Relaxed structures: Fm-3m Ag(100) on Cmce KO(010)

5 cells of Ag(100) on 1 of KO(010), with [031] along [001]; the film is strained by +3.2% and −0.5% in the plane and −1.7% along its normal. The learned potential PET-MAD placed the film on the substrate, for up to three pairs of terminations. DFT then relaxed up to 6 Å on each side of the interface, with the rest of the substrate held and the rest of the film rigid, and the same atoms of each slab alone.

The interface (Ag30K24O24), relaxed in r2SCAN+rVV10:
78
Lattice="6.4235 0 0 0 6.6636 0 0 0 44.8" pbc="T T F"
K 4.815 1.672 6.57
K 4.81 5.008 6.57
O 0.306 0.004 6.93
O 2.901 3.335 6.926
O 5.886 0.002 8.191
O 3.747 3.333 8.189
K 1.603 1.67 8.528
K 1.606 5.006 8.527
K 4.811 1.672 9.943
K 4.819 5.002 9.943
O 2.767 0 10.352
O 0.442 3.333 10.351
O 3.655 0 11.574
O 5.98 3.332 11.574
K 1.606 1.666 12.061
K 1.606 4.998 12.061
K 4.818 1.666 13.315
K 4.818 4.998 13.315
O 0.443 0 13.802
O 2.768 3.332 13.802
O 5.98 0 15.029
O 3.655 3.332 15.029
K 1.606 1.666 15.516
K 1.606 4.998 15.516
K 4.818 1.666 16.771
K 4.818 4.998 16.771
O 2.768 0 17.258
O 0.443 3.332 17.258
O 3.655 0 18.485
O 5.98 3.332 18.485
K 1.606 1.666 18.972
K 1.606 4.998 18.972
K 4.818 1.666 20.226
K 4.818 4.998 20.226
O 0.443 0 20.713
O 2.768 3.332 20.713
O 5.988 0.001 21.94
O 3.648 3.337 21.94
K 1.587 1.701 22.343
K 1.613 5.021 22.351
K 4.99 1.582 23.834
K 4.667 4.918 23.821
O 2.748 0.177 24.022
O 0.495 3.498 24.122
O 3.421 6.623 25.34
O 6.199 3.296 25.425
K 2.263 2.285 25.522
K 1.016 5.629 25.521
Ag 0.261 3.244 28.028
Ag 4.165 1.867 28.223
Ag 2.91 4.559 28.225
Ag 5.421 5.924 28.224
Ag 1.599 0.55 28.31
Ag 6.087 1.256 30.183
Ag 2.209 2.59 30.153
Ag 4.828 3.876 30.165
Ag 0.935 5.187 30.162
Ag 3.528 6.55 30.223
Ag 1.587 0.56 32.184
Ag 4.152 1.9 32.19
Ag 0.309 3.224 32.201
Ag 2.879 4.555 32.189
Ag 5.455 5.888 32.194
Ag 6.088 1.226 34.196
Ag 2.234 2.559 34.196
Ag 4.804 3.892 34.196
Ag 0.95 5.224 34.196
Ag 3.519 6.557 34.196
Ag 1.587 0.557 36.21
Ag 4.157 1.89 36.21
Ag 0.303 3.222 36.21
Ag 2.872 4.555 36.21
Ag 5.442 5.888 36.21
Ag 6.082 1.225 38.176
Ag 2.228 2.558 38.176
Ag 4.798 3.89 38.176
Ag 0.944 5.223 38.176
Ag 3.513 6.556 38.176

The strained slab of Fm-3m Ag(100) alone (Ag30), relaxed in r2SCAN+rVV10:
30
Lattice="6.4235 0 0 0 6.6636 0 0 0 23.04" pbc="T T F"
Ag 1.596 0.556 6.537
Ag 4.163 1.889 6.539
Ag 0.31 3.224 6.538
Ag 2.882 4.554 6.538
Ag 5.449 5.891 6.539
Ag 6.094 1.223 8.506
Ag 2.239 2.555 8.506
Ag 4.809 3.888 8.508
Ag 0.956 5.221 8.506
Ag 3.523 6.553 8.507
Ag 1.599 0.556 10.52
Ag 4.168 1.888 10.52
Ag 0.315 3.221 10.521
Ag 2.885 4.554 10.521
Ag 5.454 5.887 10.52
Ag 6.099 1.223 12.523
Ag 2.245 2.555 12.523
Ag 4.814 3.888 12.523
Ag 0.96 5.221 12.523
Ag 3.529 6.554 12.523
Ag 1.598 0.554 14.537
Ag 4.167 1.886 14.537
Ag 0.313 3.219 14.537
Ag 2.883 4.552 14.537
Ag 5.452 5.885 14.537
Ag 6.093 1.222 16.503
Ag 2.239 2.554 16.503
Ag 4.808 3.887 16.503
Ag 0.954 5.22 16.503
Ag 3.523 6.552 16.503
